Relaxed surfaces of Ga4S (I4/m)

Miller indices refer to the conventional cell with roughly a = 7.4 Å, c = 3.3 Å. A slab's termination, or an adsorbate's site, needn't be the most stable one. Unless it was free, the lattice is the bulk crystal's, which may come from another functional.

A (101) slab (20 Ga and 5 S atoms), relaxed in r2SCAN+rVV10 with the first 10 atoms held:
25
Lattice="5.4477 0 0 0.4992 5.4248 0 0 0 28.387" pbc="T T F"
S 4.949 4.514 11.742
Ga 2.616 3.242 12.391
Ga 5.43 2.128 12.987
Ga 2.969 0.565 13.505
Ga 0.835 4.875 14.102
S 3.95 3.603 14.751
Ga 1.618 2.331 15.4
Ga 4.432 1.217 15.996
Ga 2.47 5.079 16.514
Ga 5.284 3.964 17.111
Ga 4.913 2.662 7.273
Ga 2.182 2.771 7.372
Ga 1.856 0.086 7.564
S 5.03 0.312 8.225
Ga 3.854 4.425 9.51
Ga 2.49 2.016 9.975
Ga 5.23 2.06 9.968
Ga 1.198 0.097 11.306
Ga 0.527 1.532 18.245
S 2.918 1.962 18.451
Ga 3.149 4.266 18.873
Ga 0.939 4.861 20.261
Ga 3.523 0.822 20.48
Ga 5.584 2.371 20.766
S 1.617 0.856 21.823

A (101) slab (40 Ga and 10 S atoms), relaxed in r2SCAN+rVV10 with the first 22 atoms held:
50
Lattice="7.3428 0 0 0 8.0496 0 0 0 28.9835" pbc="T T F"
S 0 1.351 11.742
S 3.671 5.376 11.742
Ga 0.632 3.932 12.391
Ga 4.303 7.957 12.391
Ga 5.255 2.604 12.987
Ga 1.583 6.629 12.987
Ga 2.088 1.451 13.505
Ga 5.759 5.475 13.505
Ga 6.711 0.123 14.102
Ga 3.039 4.147 14.102
S 0 2.703 14.751
S 3.671 6.728 14.751
Ga 4.303 1.259 15.4
Ga 0.632 5.283 15.4
Ga 5.255 3.955 15.996
Ga 1.583 7.98 15.996
Ga 2.088 2.802 16.514
Ga 5.759 6.827 16.514
Ga 6.711 1.474 17.111
Ga 3.039 5.499 17.111
S 3.671 0.03 17.759
S 0 4.054 17.759
S 6.961 8.025 6.516
Ga 1.923 7.539 6.902
Ga 6.917 4.278 7.482
Ga 0.06 1.817 7.844
Ga 5.726 6.462 7.891
Ga 1.821 5.328 8.147
Ga 2.593 1.614 8.187
S 3.523 3.776 8.258
Ga 4.697 0.412 9.08
Ga 6.147 2.551 9.935
Ga 7.314 4.976 10.087
Ga 2.131 6.641 10.316
Ga 3.785 3.242 10.613
Ga 2.345 1.104 10.774
Ga 6.204 7.158 10.843
Ga 4.248 2.476 18.046
Ga 0.67 6.44 18.2
Ga 5.325 5.142 18.666
Ga 0.448 0.978 19.452
Ga 2.273 2.848 19.756
Ga 2.736 7.915 20.008
Ga 5.674 2.22 20.229
Ga 1.916 5.298 20.201
Ga 6.411 7.143 20.497
Ga 4.225 5.971 21
S 3.657 1.601 21.298
Ga 5.972 4.308 21.544
S 0.403 5.745 21.941

A (211) slab (48 Ga and 12 S atoms), relaxed in r2SCAN+rVV10 with the first 22 atoms held:
60
Lattice="7.1719 0 0 2.2753 10.6553 0 0 0 27.9026" pbc="T T F"
Ga 3.021 3.562 11.624
Ga 4.158 8.889 11.624
Ga 7.564 2.301 12.146
Ga 8.702 7.629 12.146
Ga 4.805 1.509 12.689
Ga 5.943 6.836 12.689
S 2.275 0.535 13.049
S 3.413 5.863 13.049
Ga 8.055 4.889 13.409
Ga 9.192 10.217 13.409
Ga 5.296 4.097 13.951
Ga 6.434 9.424 13.951
Ga 2.668 2.836 14.473
Ga 3.805 8.164 14.473
Ga 7.081 2.044 15.016
Ga 8.218 7.371 15.016
S 4.551 1.07 15.376
S 5.688 6.398 15.376
Ga 2.021 0.097 15.736
Ga 3.158 5.424 15.736
Ga 7.571 4.632 16.278
Ga 8.709 9.96 16.278
S 7.312 4.462 6.679
Ga 7.129 6.869 7.141
S 2.256 10.436 7.058
Ga 5.266 3.359 7.289
Ga 5.074 0.829 7.51
Ga 2.262 8.128 7.601
Ga 4.745 7.649 7.73
Ga 0.955 3.286 8.487
Ga 1.44 0.766 8.648
Ga 5.787 9.816 8.695
Ga 4.379 5.17 8.778
Ga 5.975 2.365 9.714
S 2.189 4.935 9.658
Ga 8.317 7.172 9.691
Ga 5.82 6.912 10.039
Ga 3.58 1.383 10.214
S 7.15 0.375 10.545
Ga 7.209 9.791 11.032
Ga 5.719 4.407 11.224
Ga 6.132 8.699 16.661
Ga 2.762 7.737 17.139
Ga 2.426 3.414 17.27
Ga 3.949 1.476 17.64
Ga 5.56 3.525 17.563
S 7.148 0.872 18.063
S 7.881 6.779 18.206
Ga 4.313 5.655 18.352
Ga 2.105 0.168 18.877
Ga 4.211 8.349 19.206
Ga 5.422 0.216 19.49
Ga 1.146 3.556 19.526
Ga 2.257 5.787 19.812
Ga 5.982 4.316 20.11
Ga 6.029 6.796 20.123
Ga 7.794 8.506 20.098
Ga 4.543 2.31 20.389
S 2.257 1.823 20.652
S 2.648 7.779 20.985

A (301) slab (24 Ga and 6 S atoms), relaxed in r2SCAN+rVV10 with the first 12 atoms held:
30
Lattice="7.1719 0 0 3.413 6.3077 0 0 0 25.1555" pbc="T T F"
Ga 4.805 2.128 10.323
Ga 8.055 5.536 10.901
Ga 7.564 2.664 11.12
S 0 0 11.595
Ga 3.021 3.643 12.07
Ga 2.53 0.772 12.289
Ga 5.779 4.18 12.867
Ga 5.289 1.308 13.085
S 8.31 4.952 13.56
Ga 7.917 2.287 14.036
Ga 3.668 5.724 14.254
Ga 3.504 2.824 14.832
S 5.033 3.143 6.805
Ga 1.412 1.173 7.14
Ga 2.81 3.233 7.472
Ga 5.65 5.217 7.773
Ga 6.524 2.209 8.406
Ga 7.981 4.502 8.499
Ga 10.196 5.915 8.753
S 2.637 1.76 9.391
Ga 5.129 4.883 10.366
Ga 3.181 0.069 14.789
S 5.672 3.191 15.765
Ga 8.699 5.345 16.403
Ga 0.328 0.45 16.657
Ga 1.786 2.743 16.749
Ga 6.072 6.042 17.382
Ga 5.499 1.719 17.683
Ga 6.898 3.779 18.015
S 3.276 1.809 18.35

A (100) slab (16 Ga and 4 S atoms), relaxed in r2SCAN+rVV10 with the first 8 atoms held:
20
Lattice="3.2983 0 0 0 7.3428 0 0 0 28.1212" pbc="T T F"
Ga 0 5.759 11.593
S 1.649 3.671 12.225
Ga 0 1.583 12.857
Ga 1.649 6.711 13.808
Ga 0 4.303 14.313
Ga 1.649 2.088 15.264
S 0 0 15.896
Ga 1.649 5.255 16.528
S 0 1.431 7.181
Ga 1.649 3.088 8.048
Ga 1.649 7.332 8.292
Ga 0 5.202 8.791
Ga 0 2.916 10.35
Ga 1.649 0.576 10.789
Ga 0 3.095 17.332
Ga 1.649 0.755 17.771
Ga 1.649 5.812 19.33
Ga 0 3.682 19.829
Ga 0 0.583 20.073
S 1.649 2.241 20.94
